Relaxed surfaces of VOs (Pm-3m)

Miller indices refer to the conventional cell with roughly a = 3.0 Å. A slab's termination, or an adsorbate's site, needn't be the most stable one. Unless it was free, the lattice is the bulk crystal's, which may come from another functional.

A (110) slab (7 Os and 7 V atoms, net moment 2.9 μB), relaxed in r2SCAN:
14
Lattice="3.0095 0 0 0 4.2561 0 0 0 27.3282" pbc="T T F"
V 0 0 7.198
Os 1.505 2.128 7.446
Os 1.505 0 9.413
V 0 2.128 9.37
V 0 0 11.538
Os 1.505 2.128 11.541
Os 1.505 0 13.664
V 0 2.128 13.664
V 0 0 15.79
Os 1.505 2.128 15.787
Os 1.505 0 17.915
V 0 2.128 17.958
Os 1.505 2.128 19.882
V 0 0 20.13

A (211) slab (9 Os and 9 V atoms, net moment 4.1 μB), relaxed in r2SCAN:
18
Lattice="4.2561 0 0 0 5.2126 0 0 0 24.3889" pbc="T T F"
V 0 5.134 7.327
Os 0 2.573 7.552
V 2.128 3.432 8.372
Os 2.128 0.692 8.5
V 0 1.719 9.711
Os 0 4.312 9.793
V 2.128 0.018 10.924
Os 2.128 2.606 10.944
Os 0 0.869 12.194
V 0 3.475 12.194
Os 2.128 4.344 13.445
V 2.128 1.719 13.465
Os 0 2.638 14.596
V 0 0.018 14.678
Os 2.128 1.046 15.889
V 2.128 3.518 16.017
Os 0 4.377 16.837
V 0 1.817 17.061

A (100) slab (5 Os and 5 V atoms, net moment 4 μB), relaxed in r2SCAN with the first 4 atoms held:
10
Lattice="3.0095 0 0 0 3.0095 0 0 0 28.1027" pbc="T T F"
Os 1.505 1.505 11.794
V 0 0 13.299
Os 1.505 1.505 14.804
V 0 0 16.308
V 0 0 7.282
Os 1.505 1.505 8.757
V 0 0 10.285
Os 1.505 1.505 17.776
V 0 0 19.399
Os 1.505 1.505 20.597

A (111) slab (7 Os and 7 V atoms, net moment 3.5 μB), relaxed in r2SCAN with the first 6 atoms held:
14
Lattice="4.2561 0 0 2.128 3.6859 0 0 0 25.8539" pbc="T T F"
Os 2.128 1.229 10.755
V 4.256 2.457 11.624
Os 0 0 12.493
V 2.128 1.229 13.361
Os 4.256 2.457 14.23
V 0 0 15.099
Os 0 0 7.54
V 2.128 1.229 8.056
Os 4.256 2.457 9.102
V 0 0 9.797
Os 2.128 1.229 15.906
V 4.256 2.457 17.018
Os 0 0 17.55
V 2.128 1.229 18.351
